Relaxed structures from a DFT study of interstitial H in amorphous In-Ga oxide (In:Ga = 1:1)

They can include metastable forms and reference structures, such as a clean host or a free molecule. Learned potentials proposed many of the starting structures, and made any amorphous part.

A periodic cell (Ga36HIn36O108, charge +1), relaxed in HSE06:
181
Lattice="13.1988 0 0 0 13.1988 0 0 0 13.1988" pbc="T T T"
O 6.297 3.482 0.037
Ga 7.402 12.249 0.065
In 12.36 9.63 0.202
In 7.038 7.534 0.266
In 4.902 10.017 0.294
Ga 6.023 1.661 0.507
O 0.841 3.95 0.539
Ga 5.111 4.771 0.541
Ga 10.388 12.8 0.488
O 2.466 6.277 0.647
O 9.05 6.907 0.629
O 3.002 9.133 0.637
O 11.815 11.713 0.856
O 1.534 11.906 1.011
O 12.969 1.17 1.228
O 11.007 3.45 1.211
In 8.945 2.893 1.308
In 12.415 4.996 1.272
O 6.589 9.226 1.378
O 5.897 6.121 1.538
O 9.743 0.913 1.555
O 4.758 1.007 1.73
O 4.058 11.183 1.715
Ga 13.191 12.585 1.707
O 3.888 4.073 1.807
O 0.542 9.421 1.798
O 12.031 6.89 1.867
Ga 10.232 7.481 1.902
O 10.713 9.251 1.87
Ga 2.318 10.343 1.893
O 7.063 12.261 1.869
O 7.222 1.991 2.128
Ga 11.936 2.294 2.291
Ga 3.982 2.383 2.626
In 2.875 5.908 2.644
O 8.362 4.199 2.912
Ga 13.186 8.019 2.878
In 5.218 12.348 2.881
O 12.963 3.713 3.013
Ga 6.952 9.289 3.132
In 8.316 0.282 3.166
O 2.369 1.846 3.355
Ga 5.904 6.304 3.41
O 1.133 6.74 3.499
O 13.007 12.341 3.486
O 9.846 6.85 3.588
O 4.254 7.127 3.607
In 10.608 10.268 3.644
O 9.981 12.251 3.578
Ga 6.929 3.122 3.686
O 2.418 10.151 3.747
O 11.368 1.568 3.8
O 7.102 7.593 3.833
Ga 1.262 3.242 3.896
O 5.124 2.584 4.064
Ga 9.368 5.146 4.075
O 8.554 9.748 4.143
O 5.683 10.163 4.114
O 2.524 4.539 4.244
O 12.497 9.037 4.266
Ga 11.468 12.988 4.41
O 6.17 4.845 4.548
O 8.006 1.897 4.644
O 6.975 12.515 4.602
O 4.237 12.952 4.615
In 3.999 8.984 4.725
In 0.675 10.824 4.684
O 10.565 4.214 5.088
In 2.499 0.793 5.216
In 8.755 7.818 5.207
O 11.59 11.087 5.41
O 0.755 2.344 5.475
In 4.271 3.794 5.539
In 1.419 6.238 5.548
In 11.862 2.581 5.579
O 8.52 5.806 5.709
In 7.441 10.741 5.715
O 2.548 8.009 5.81
Ga 5.629 13.06 5.777
O 1.357 12.476 5.878
O 11.427 0.51 6.093
O 0.051 4.769 6.329
In 12.152 9.072 6.448
Ga 7.724 1.892 6.458
Ga 6.906 5.239 6.522
O 10.263 8.351 6.503
O 3.199 2.212 6.617
O 5.962 1.37 6.718
O 2.915 5.06 6.719
O 5.501 6.726 6.683
O 4.953 9.529 6.677
O 0.797 10.12 6.702
Ga 9.764 4.355 6.758
O 7.643 8.851 6.833
O 8.105 3.606 6.898
O 5.525 4.165 7.144
O 0.221 7.456 7.058
O 6.258 11.818 7.146
O 9.002 11.295 7.181
In 10.976 12.079 7.24
In 1.513 3.422 7.275
O 10.977 3.02 7.427
Ga 1.882 8.712 7.417
O 3.697 12.595 7.401
Ga 6.014 8.267 7.52
Ga 1.84 11.72 7.481
O 8.677 0.924 7.696
Ga 4.053 6.109 7.71
Ga 4.642 10.985 7.819
O 10.326 5.547 8.042
In 12.383 5.832 7.961
O 2.89 10.264 8.115
In 9.378 9.338 8.179
O 11.481 10.219 8.211
In 4.469 1.21 8.25
O 7.314 5.588 8.434
O 2.915 7.419 8.393
Ga 10.172 1.77 8.453
In 7.759 12.374 8.65
O 11.207 0.278 8.86
O 0.953 4.833 8.853
O 1.032 2.175 9.02
Ga 5.908 4.243 8.991
O 0.905 12.167 9.038
Ga 8.905 6.117 9.114
O 4.509 2.976 9.254
O 5.868 8.176 9.348
O 4.61 5.553 9.402
O 1.106 9.05 9.44
O 6.196 0.36 9.622
O 9.395 7.802 9.596
O 8.214 10.465 9.688
O 4.945 10.805 9.706
Ga 1.456 0.564 9.842
In 1.494 6.894 9.764
O 12.537 6.822 9.855
In 12.819 10.471 9.869
O 3.293 0.618 9.984
O 9.662 2.402 10.109
Ga 0.764 3.647 10.234
In 2.963 9.803 10.21
O 6.851 3.448 10.425
O 8.752 12.998 10.425
Ga 10.553 13.028 10.494
In 6.565 9.629 10.672
O 11.092 11.305 10.717
In 7.705 1.557 10.764
O 9.077 5.406 10.858
In 4.95 6.903 10.868
In 4.781 12.639 11.017
In 4.033 2.713 11.184
O 12.47 3.127 11.217
O 2.946 7.826 11.185
In 10.529 3.845 11.407
O 1.123 5.52 11.379
In 9.505 10.25 11.498
O 1.997 3.027 11.554
O 0.879 0.311 11.661
Ga 12.721 6.552 11.659
O 3.16 11.304 11.677
In 9.69 7.218 11.8
Ga 7.459 4.442 11.857
O 8.107 8.74 11.939
O 0.38 10.568 11.853
H 12.098 0.129 12.119
O 11.2 0.505 12.142
O 6.499 5.996 12.067
O 5.427 8.52 12.137
O 10.974 8.827 12.055
O 4.838 1.196 12.234
O 3.985 4.67 12.226
O 6.123 11.341 12.243
Ga 1.541 11.873 12.353
O 11.387 5.618 12.454
O 8.854 3.438 12.555
O 0.324 7.861 12.646
In 0.414 2.138 12.708
Ga 2.177 4.76 12.727
O 7.412 0.831 12.75
Ga 2.132 7.851 12.926
O 9.117 11.643 13.026

A periodic cell (Ga36HIn36O108, charge -1), relaxed in r2SCAN:
181
Lattice="13.1988 0 0 0 13.1988 0 0 0 13.1988" pbc="T T T"
O 6.317 3.51 0.097
Ga 7.429 12.258 0.108
In 12.342 9.644 0.202
In 4.854 10.034 0.237
In 7.009 7.552 0.27
O 0.645 3.803 0.436
Ga 10.472 12.963 0.372
Ga 6.018 1.672 0.497
Ga 5.057 4.764 0.524
O 2.33 6.17 0.649
O 9.027 6.91 0.625
O 3.005 9.021 0.677
O 11.772 11.711 0.809
O 1.484 11.884 0.989
O 12.947 1.145 1.285
In 8.921 2.867 1.286
O 10.95 3.462 1.295
In 12.403 4.965 1.292
O 6.555 9.25 1.373
O 5.825 6.138 1.541
O 9.808 0.918 1.647
O 3.986 11.232 1.607
O 4.767 0.971 1.689
Ga 13.138 12.554 1.699
O 3.853 4.036 1.802
O 10.698 9.258 1.847
O 0.516 9.397 1.798
Ga 2.292 10.321 1.837
O 11.991 6.868 1.869
Ga 10.201 7.488 1.903
O 7.089 12.21 1.913
O 7.219 1.964 2.131
Ga 11.884 2.252 2.329
Ga 3.991 2.327 2.607
In 2.854 5.87 2.634
O 8.312 4.243 2.876
Ga 13.166 7.982 2.862
In 5.202 12.269 2.868
O 12.952 3.677 3.058
Ga 6.91 9.363 3.142
In 8.324 0.286 3.192
O 2.386 1.789 3.334
Ga 5.872 6.325 3.416
O 12.839 12.17 3.449
O 1.099 6.702 3.501
O 9.798 6.868 3.584
O 4.201 7.094 3.647
In 10.676 10.313 3.624
Ga 6.933 3.127 3.666
O 2.406 10.112 3.683
O 9.912 12.251 3.842
O 11.399 1.55 3.896
Ga 1.287 3.174 3.869
O 7.03 7.655 3.856
O 5.147 2.605 4.024
O 5.545 10.237 3.974
Ga 9.336 5.151 4.063
O 8.566 9.768 4.116
O 2.509 4.512 4.245
O 12.463 8.984 4.259
O 4.303 13.043 4.524
Ga 11.484 12.982 4.538
O 8.079 1.95 4.611
O 6.158 4.872 4.564
In 3.974 8.998 4.698
In 0.665 10.726 4.652
O 7.015 12.529 4.678
O 10.554 4.243 5.072
In 8.719 7.844 5.205
In 2.56 0.751 5.252
O 0.839 2.283 5.473
In 4.279 3.82 5.496
O 11.626 11.034 5.509
In 11.959 2.662 5.599
In 1.394 6.233 5.562
O 8.502 5.821 5.708
O 1.452 12.334 5.73
O 2.482 8.07 5.797
In 7.804 10.92 5.761
Ga 5.597 12.985 5.861
O 11.648 0.495 6.213
O 0.021 4.66 6.323
Ga 7.777 1.879 6.422
Ga 6.896 5.241 6.528
O 10.249 8.293 6.524
In 12.138 9.016 6.482
O 3.279 2.235 6.592
O 6.046 1.373 6.692
O 2.91 5.113 6.701
O 5.54 6.769 6.654
O 4.869 9.513 6.68
O 0.743 10.103 6.738
Ga 9.749 4.359 6.751
O 7.678 8.925 6.828
O 8.087 3.613 6.887
O 0.198 7.373 7.046
O 4.147 12.667 7.135
O 5.481 4.209 7.157
O 6.48 11.685 7.232
In 1.576 3.385 7.283
O 9.222 11.328 7.28
O 10.992 3.051 7.41
Ga 1.947 8.807 7.439
In 11.214 12.074 7.416
Ga 6.04 8.33 7.481
Ga 1.593 11.798 7.51
O 8.773 0.91 7.625
Ga 4.087 6.147 7.674
Ga 4.706 11.007 7.794
H 1.948 0.228 7.865
In 12.364 5.763 7.97
O 10.287 5.533 8.072
O 2.861 10.491 8.11
In 4.557 1.226 8.235
In 9.409 9.323 8.218
O 11.488 10.103 8.32
Ga 10.208 1.785 8.447
O 7.272 5.577 8.449
O 3 7.506 8.381
In 7.879 12.417 8.698
O 1.012 4.87 8.826
O 11.307 0.383 8.953
O 1.041 2.216 9.017
Ga 5.854 4.239 9.014
Ga 8.855 6.098 9.134
O 0.601 12 9.123
O 4.424 2.997 9.236
O 5.935 8.18 9.319
O 4.564 5.572 9.391
O 1.151 9.011 9.394
O 6.277 0.387 9.65
Ga 1.467 0.472 9.619
O 9.365 7.779 9.62
In 1.527 6.87 9.719
O 8.272 10.495 9.723
O 4.956 10.792 9.698
O 12.532 6.82 9.841
O 3.338 0.55 9.935
O 9.557 2.567 9.976
In 12.768 10.331 10.006
Ga 0.776 3.67 10.226
In 2.955 9.835 10.205
O 8.907 13.078 10.444
O 6.768 3.452 10.458
In 6.602 9.646 10.66
Ga 10.748 13.176 10.65
In 7.764 1.594 10.804
In 4.934 6.937 10.834
O 11.161 11.405 10.845
O 8.976 5.436 10.9
O 12.385 3.187 11.045
In 4.83 12.635 11.012
In 3.908 2.625 11.158
O 2.928 7.802 11.193
In 10.471 3.879 11.351
O 1.116 5.479 11.361
O 0.976 0.273 11.523
In 9.518 10.36 11.528
O 1.896 2.951 11.575
Ga 12.72 6.495 11.639
O 3.216 11.272 11.736
In 9.696 7.263 11.793
Ga 7.413 4.454 11.87
O 0.504 10.443 11.898
O 8.126 8.793 11.977
O 11.006 8.886 11.963
O 6.419 5.998 12.093
O 5.426 8.545 12.101
O 11.178 0.854 12.214
O 4.875 1.199 12.21
O 3.907 4.584 12.242
O 6.174 11.354 12.239
Ga 1.544 11.893 12.317
O 11.321 5.64 12.426
In 0.033 1.911 12.525
O 8.813 3.38 12.507
Ga 2.075 4.6 12.743
O 0.281 7.809 12.657
O 7.443 0.844 12.795
Ga 2.093 7.78 12.928
O 9.159 11.726 13.067

A periodic cell (Ga36HIn36O108, charge -1), relaxed in HSE06:
181
Lattice="13.1988 0 0 0 13.1988 0 0 0 13.1988" pbc="T T T"
O 6.288 3.506 0.087
Ga 7.412 12.268 0.092
In 12.348 9.645 0.194
In 7.015 7.536 0.268
In 4.879 10.009 0.263
O 0.618 3.803 0.404
Ga 10.454 12.946 0.369
Ga 6.001 1.674 0.495
Ga 5.036 4.749 0.55
O 9.029 6.923 0.63
O 2.331 6.166 0.659
O 3.011 9.023 0.661
O 11.756 11.702 0.815
O 1.468 11.869 0.964
O 12.96 1.137 1.257
In 8.947 2.848 1.318
O 10.971 3.442 1.324
In 12.384 4.968 1.252
O 6.562 9.221 1.381
O 5.839 6.121 1.543
O 9.738 0.879 1.622
O 3.977 11.233 1.578
O 4.75 0.999 1.702
Ga 13.132 12.547 1.682
O 3.848 4.05 1.844
O 0.515 9.38 1.779
Ga 2.285 10.315 1.816
O 11.992 6.85 1.886
Ga 10.206 7.479 1.914
O 10.703 9.243 1.88
O 7.045 12.228 1.895
O 7.213 1.975 2.125
Ga 11.987 2.286 2.332
Ga 3.989 2.342 2.642
In 2.843 5.882 2.649
In 5.164 12.271 2.849
O 8.343 4.21 2.912
Ga 13.163 7.985 2.865
O 13.016 3.708 3.033
In 8.296 0.26 3.18
Ga 6.897 9.348 3.155
O 2.393 1.82 3.398
Ga 5.873 6.321 3.42
O 12.864 12.178 3.438
O 1.115 6.732 3.522
O 9.792 6.853 3.589
O 4.206 7.102 3.63
In 10.653 10.302 3.632
Ga 6.942 3.114 3.672
O 2.398 10.114 3.664
O 9.918 12.245 3.787
O 11.447 1.543 3.859
Ga 1.297 3.211 3.931
O 7.029 7.649 3.87
O 5.509 10.223 3.934
O 5.151 2.631 4.045
Ga 9.356 5.137 4.088
O 8.547 9.763 4.132
O 2.524 4.542 4.276
O 12.477 9.006 4.255
Ga 11.48 12.969 4.49
O 4.32 13.056 4.518
O 8.06 1.907 4.61
O 6.169 4.881 4.575
In 0.675 10.745 4.639
In 3.959 9 4.686
O 7.022 12.492 4.688
O 10.575 4.221 5.089
In 8.723 7.833 5.209
In 2.583 0.759 5.275
O 0.805 2.322 5.513
In 4.293 3.834 5.523
O 11.603 11.041 5.485
In 11.922 2.594 5.615
In 1.414 6.255 5.576
O 8.523 5.82 5.721
O 1.464 12.35 5.718
O 2.5 8.075 5.808
In 7.79 10.896 5.783
Ga 5.61 12.98 5.856
O 11.601 0.476 6.172
O 0.055 4.735 6.342
Ga 7.777 1.872 6.424
Ga 6.915 5.232 6.537
O 10.252 8.324 6.508
In 12.137 9.045 6.461
O 3.268 2.254 6.598
O 6.051 1.36 6.699
O 2.929 5.116 6.724
O 5.548 6.756 6.689
O 4.891 9.519 6.663
O 0.745 10.123 6.714
Ga 9.774 4.349 6.765
O 7.685 8.914 6.831
O 8.112 3.604 6.861
O 0.21 7.431 7.052
O 4.159 12.67 7.127
O 5.511 4.19 7.168
O 6.478 11.679 7.241
In 1.564 3.417 7.287
O 9.203 11.317 7.285
O 10.981 3.015 7.419
Ga 1.917 8.804 7.439
In 11.173 12.075 7.385
Ga 6.043 8.332 7.479
Ga 1.607 11.802 7.494
O 8.753 0.906 7.644
Ga 4.089 6.154 7.7
H 1.971 0.238 7.847
Ga 4.704 11.004 7.785
In 12.391 5.814 7.971
O 10.326 5.527 8.073
O 2.862 10.487 8.089
In 4.559 1.229 8.232
In 9.419 9.323 8.218
O 11.494 10.126 8.292
O 7.309 5.559 8.45
O 2.983 7.501 8.387
Ga 10.184 1.773 8.474
In 7.866 12.402 8.704
O 1.005 4.879 8.844
O 11.275 0.353 8.941
O 1.034 2.227 9.003
Ga 5.879 4.24 9.025
Ga 8.888 6.097 9.132
O 0.617 12.02 9.103
O 4.477 2.978 9.267
O 5.934 8.195 9.318
O 4.592 5.575 9.403
O 1.161 9.032 9.397
Ga 1.472 0.488 9.605
O 9.389 7.781 9.607
O 6.264 0.366 9.655
In 1.536 6.884 9.74
O 8.268 10.485 9.73
O 4.947 10.787 9.691
O 12.558 6.842 9.844
O 3.339 0.563 9.92
O 9.552 2.549 10.01
In 12.78 10.37 9.97
Ga 0.756 3.669 10.221
In 2.966 9.837 10.181
O 8.889 13.081 10.427
O 6.812 3.456 10.461
Ga 10.726 13.141 10.643
In 6.596 9.654 10.662
In 7.736 1.576 10.783
In 4.962 6.954 10.825
O 11.128 11.367 10.808
O 9.009 5.444 10.895
O 12.368 3.192 11.048
In 4.806 12.632 11.011
In 3.886 2.612 11.162
O 2.947 7.806 11.188
In 10.456 3.881 11.361
O 1.119 5.497 11.367
O 0.974 0.284 11.506
In 9.511 10.33 11.537
O 1.881 2.957 11.555
Ga 12.724 6.511 11.639
O 3.178 11.285 11.684
In 9.686 7.256 11.801
Ga 7.404 4.441 11.899
O 0.45 10.475 11.881
O 8.116 8.774 11.963
O 10.977 8.868 12.02
O 6.431 6.003 12.082
O 5.435 8.548 12.102
O 11.179 0.807 12.203
O 4.842 1.187 12.214
O 6.15 11.35 12.242
O 3.888 4.544 12.275
Ga 1.525 11.895 12.292
O 11.341 5.64 12.429
In 0.02 1.902 12.502
O 8.831 3.448 12.572
O 0.299 7.821 12.644
Ga 2.059 4.599 12.74
O 7.409 0.848 12.769
Ga 2.108 7.769 12.924
O 9.134 11.721 13.04

A periodic cell (Ga36HIn36O108, charge -1), relaxed in r2SCAN:
181
Lattice="13.1988 0 0 0 13.1988 0 0 0 13.1988" pbc="T T T"
O 6.34 3.517 0.078
In 4.74 10.068 0.135
Ga 7.426 12.313 0.088
In 12.343 9.633 0.235
In 6.974 7.541 0.261
Ga 10.512 13.033 0.377
Ga 6.03 1.689 0.515
O 0.688 3.828 0.549
Ga 5.085 4.773 0.52
O 8.992 6.884 0.624
O 2.921 9.081 0.637
O 2.39 6.18 0.669
O 11.761 11.742 0.84
O 1.485 11.903 1.053
O 12.876 1.145 1.321
In 8.892 3.065 1.256
O 10.949 3.628 1.408
O 6.09 9.012 1.361
O 9.886 1.122 1.565
O 5.894 6.076 1.585
O 3.982 11.26 1.599
O 4.808 0.98 1.741
In 12.593 4.921 1.708
O 10.746 9.186 1.724
O 3.882 4.018 1.806
Ga 13.127 12.549 1.762
O 12.043 6.862 1.88
Ga 10.234 7.423 1.87
O 0.518 9.425 1.879
Ga 2.3 10.335 1.888
O 7.111 12.338 1.9
O 7.252 2.054 2.139
Ga 11.628 2.141 2.285
Ga 4.008 2.335 2.638
In 9.301 10.423 2.604
In 2.943 5.843 2.655
O 8.296 4.325 2.893
Ga 13.188 7.989 2.926
Ga 6.941 9.391 2.925
In 5.224 12.237 2.867
In 8.357 0.448 3.194
O 12.887 3.478 3.223
O 2.427 1.733 3.393
Ga 5.984 6.405 3.437
O 1.074 6.546 3.415
O 9.908 12.249 3.444
O 12.99 12.265 3.548
O 9.891 6.849 3.586
O 4.27 7.101 3.65
Ga 6.919 3.215 3.687
O 2.508 10.173 3.732
O 11.201 1.439 3.875
Ga 1.297 3.094 3.938
O 7.141 7.761 3.884
O 5.677 10.267 3.974
O 5.154 2.609 4.065
Ga 9.365 5.167 4.084
O 2.526 4.446 4.245
Ga 11.401 12.808 4.422
O 12.836 8.836 4.497
O 6.193 4.907 4.575
O 4.365 12.934 4.632
O 8.028 2.025 4.656
In 4.074 9.004 4.692
O 9.27 9.852 4.732
In 0.706 10.699 4.658
O 7.189 12.547 4.702
O 10.564 4.213 5.069
H 10.657 10.543 5.193
In 2.6 0.704 5.281
In 8.938 7.871 5.258
O 0.801 2.25 5.548
In 11.895 2.527 5.509
In 4.271 3.812 5.53
In 1.406 6.241 5.528
O 11.501 10.988 5.526
O 8.556 5.846 5.73
O 2.591 8.006 5.784
In 7.741 10.806 5.782
Ga 5.76 13.009 5.797
O 1.411 12.382 5.855
O 11.523 0.386 6.102
O 0.039 4.75 6.316
Ga 7.754 1.925 6.471
Ga 6.921 5.26 6.519
In 12.198 8.97 6.524
O 3.25 2.208 6.625
O 5.521 6.752 6.645
O 5.007 9.544 6.627
O 6.012 1.357 6.723
O 2.919 5.091 6.705
Ga 9.801 4.352 6.763
O 10.411 8.045 6.794
O 0.801 10.103 6.758
O 8.127 3.636 6.937
O 7.746 8.876 6.899
O 5.543 4.152 7.133
O 0.346 7.396 7.152
O 6.37 11.788 7.187
In 1.53 3.404 7.282
O 11.039 3.003 7.356
Ga 1.939 8.703 7.406
O 9.156 11.334 7.36
In 11.139 12.101 7.436
O 3.751 12.596 7.374
Ga 6.086 8.289 7.473
Ga 1.841 11.664 7.491
O 8.75 0.93 7.655
Ga 4.065 6.159 7.672
Ga 4.705 10.987 7.8
In 12.364 5.81 7.972
O 2.952 10.254 8.112
In 4.511 1.21 8.243
O 10.31 5.423 8.187
In 9.465 9.323 8.259
O 11.548 10.183 8.318
Ga 10.21 1.81 8.432
O 7.256 5.62 8.425
O 2.986 7.472 8.429
In 7.863 12.429 8.728
O 0.988 4.829 8.848
O 11.328 0.416 8.942
O 1.073 2.162 9.028
Ga 5.852 4.229 8.986
O 0.92 12.15 9.039
Ga 8.84 6.119 9.123
O 4.419 2.988 9.238
O 5.918 8.195 9.298
O 4.57 5.555 9.37
O 1.143 9.058 9.475
O 6.277 0.403 9.648
In 1.491 6.878 9.745
O 9.33 7.792 9.658
O 4.984 10.834 9.701
Ga 1.484 0.543 9.845
O 12.55 6.835 9.844
O 8.291 10.519 9.767
O 3.335 0.589 9.984
O 9.579 2.589 9.962
In 12.826 10.417 10.007
Ga 0.768 3.651 10.247
In 3.002 9.783 10.229
O 6.753 3.46 10.44
O 8.911 13.102 10.478
Ga 10.755 0.037 10.644
In 6.622 9.645 10.649
In 7.788 1.639 10.81
In 4.91 6.944 10.795
O 11.186 11.467 10.812
O 8.863 5.471 10.889
In 4.849 12.653 11.022
O 12.384 3.2 11.085
In 3.927 2.656 11.179
O 2.899 7.767 11.21
In 10.461 3.967 11.289
O 1.088 5.473 11.4
O 0.965 0.279 11.645
O 1.88 2.942 11.605
In 9.545 10.412 11.553
Ga 12.697 6.502 11.663
Ga 7.405 4.497 11.826
In 9.683 7.303 11.796
O 3.232 11.268 11.755
O 11.012 8.944 11.921
O 0.479 10.498 11.929
O 5.356 8.602 11.978
O 8.111 8.85 12.049
O 6.332 5.995 12.116
O 11.197 0.892 12.204
O 4.864 1.207 12.243
O 6.185 11.386 12.248
O 3.896 4.563 12.263
O 11.191 5.738 12.271
Ga 1.569 11.881 12.398
O 8.816 3.403 12.453
In 0.02 1.973 12.611
O 0.261 7.817 12.68
O 7.454 0.886 12.786
Ga 2.07 4.616 12.775
Ga 2.07 7.767 12.947
O 9.178 11.74 13.173

A periodic cell (Ga36HIn36O108, charge -1), relaxed in HSE06:
181
Lattice="13.1988 0 0 0 13.1988 0 0 0 13.1988" pbc="T T T"
O 6.306 3.515 0.067
In 4.752 10.047 0.138
Ga 7.401 12.32 0.082
In 12.333 9.631 0.239
In 6.994 7.523 0.265
Ga 10.489 13.024 0.386
Ga 6.005 1.695 0.51
O 0.666 3.822 0.502
Ga 5.071 4.771 0.539
O 9.006 6.899 0.635
O 2.926 9.073 0.62
O 2.37 6.175 0.678
O 11.732 11.73 0.851
O 1.455 11.89 1.028
O 12.878 1.128 1.296
In 8.907 3.025 1.283
O 6.127 9.011 1.331
O 10.96 3.587 1.388
O 3.949 11.277 1.534
O 9.859 1.092 1.582
In 12.567 4.906 1.639
O 5.912 6.069 1.588
O 4.773 1.016 1.74
O 3.872 4.044 1.831
O 10.755 9.176 1.767
Ga 13.107 12.535 1.751
O 12.05 6.835 1.912
Ga 10.245 7.418 1.89
O 0.516 9.403 1.851
Ga 2.284 10.328 1.853
O 7.049 12.363 1.889
O 7.237 2.057 2.139
Ga 11.69 2.153 2.295
Ga 3.994 2.364 2.659
In 2.931 5.855 2.667
In 9.306 10.393 2.651
In 5.157 12.237 2.828
O 8.341 4.28 2.923
Ga 13.195 7.993 2.933
Ga 6.917 9.411 2.926
In 8.313 0.413 3.185
O 12.919 3.498 3.164
O 2.423 1.767 3.438
Ga 5.991 6.414 3.442
O 1.114 6.601 3.453
O 9.883 12.24 3.459
O 12.974 12.238 3.535
O 9.878 6.836 3.596
O 4.275 7.101 3.639
Ga 6.927 3.208 3.694
O 2.497 10.177 3.697
O 11.262 1.42 3.862
O 7.131 7.785 3.893
O 5.581 10.268 3.881
Ga 1.281 3.126 3.976
O 5.146 2.651 4.073
Ga 9.384 5.152 4.111
O 2.523 4.465 4.265
Ga 11.391 12.785 4.409
O 12.844 8.872 4.487
O 6.223 4.92 4.574
In 0.729 10.715 4.649
O 4.391 12.957 4.612
O 7.998 1.975 4.652
In 4.058 9.009 4.667
O 7.211 12.495 4.732
O 9.296 9.839 4.761
O 10.58 4.185 5.089
H 10.663 10.538 5.208
In 2.638 0.719 5.284
In 8.944 7.866 5.269
In 11.858 2.458 5.547
In 4.269 3.823 5.549
In 1.429 6.27 5.545
O 11.497 10.992 5.537
O 0.759 2.296 5.574
O 8.575 5.849 5.742
O 2.607 8.026 5.793
In 7.826 10.826 5.834
O 1.45 12.399 5.835
Ga 5.771 12.969 5.799
O 11.494 0.361 6.093
O 0.067 4.82 6.336
Ga 7.744 1.91 6.471
Ga 6.936 5.252 6.518
In 12.21 8.993 6.505
O 3.233 2.224 6.629
O 5.019 9.549 6.606
O 6.01 1.324 6.722
O 2.937 5.101 6.719
O 5.542 6.746 6.67
O 0.82 10.127 6.739
Ga 9.816 4.337 6.777
O 10.429 8.069 6.793
O 8.138 3.624 6.896
O 7.769 8.886 6.909
O 5.559 4.144 7.132
O 0.353 7.443 7.153
O 6.396 11.768 7.203
In 1.514 3.436 7.283
O 11.016 2.967 7.375
Ga 1.944 8.72 7.41
O 9.182 11.333 7.41
In 11.15 12.099 7.449
O 3.787 12.596 7.351
Ga 6.098 8.304 7.456
Ga 1.856 11.673 7.473
O 8.725 0.93 7.678
Ga 4.08 6.167 7.686
Ga 4.718 10.98 7.795
In 12.38 5.858 7.971
O 2.961 10.266 8.104
In 4.519 1.212 8.238
O 10.338 5.425 8.178
In 9.494 9.313 8.277
O 11.576 10.189 8.306
O 7.29 5.589 8.424
O 2.982 7.47 8.429
Ga 10.181 1.797 8.471
In 7.857 12.421 8.75
O 0.975 4.839 8.858
O 11.303 0.401 8.954
O 1.063 2.176 9.014
Ga 5.873 4.23 8.988
O 0.918 12.174 9.004
Ga 8.865 6.104 9.129
O 4.462 2.973 9.256
O 5.927 8.203 9.282
O 4.597 5.559 9.375
O 1.167 9.083 9.481
O 6.269 0.388 9.658
O 9.36 7.777 9.657
O 4.982 10.828 9.696
Ga 1.486 0.558 9.824
In 1.502 6.892 9.751
O 12.575 6.864 9.838
O 8.294 10.508 9.783
O 3.334 0.586 9.953
O 9.564 2.587 9.997
In 12.848 10.444 9.984
Ga 0.749 3.65 10.241
In 3.026 9.778 10.219
O 6.779 3.464 10.443
O 8.897 13.114 10.47
In 6.62 9.645 10.64
Ga 10.736 13.195 10.652
In 7.761 1.629 10.806
In 4.932 6.958 10.782
O 11.153 11.424 10.777
O 8.875 5.467 10.895
In 4.827 12.652 11.018
O 12.372 3.198 11.093
In 3.917 2.66 11.179
O 2.908 7.76 11.204
In 10.45 3.956 11.321
O 1.087 5.488 11.394
O 0.967 0.287 11.621
O 1.877 2.947 11.579
In 9.532 10.384 11.572
Ga 12.699 6.516 11.65
O 3.2 11.274 11.713
Ga 7.399 4.494 11.842
In 9.678 7.287 11.806
O 5.339 8.625 11.945
O 0.427 10.527 11.922
O 8.097 8.818 12.03
O 10.976 8.926 11.982
O 6.337 6.007 12.111
O 11.195 0.85 12.203
O 4.838 1.202 12.232
O 6.161 11.392 12.247
O 3.883 4.544 12.285
O 11.204 5.737 12.259
Ga 1.553 11.882 12.376
O 8.816 3.448 12.506
In 0.014 1.958 12.59
O 0.265 7.825 12.667
O 7.423 0.892 12.776
Ga 2.06 4.62 12.763
Ga 2.071 7.755 12.94
O 9.148 11.749 13.144
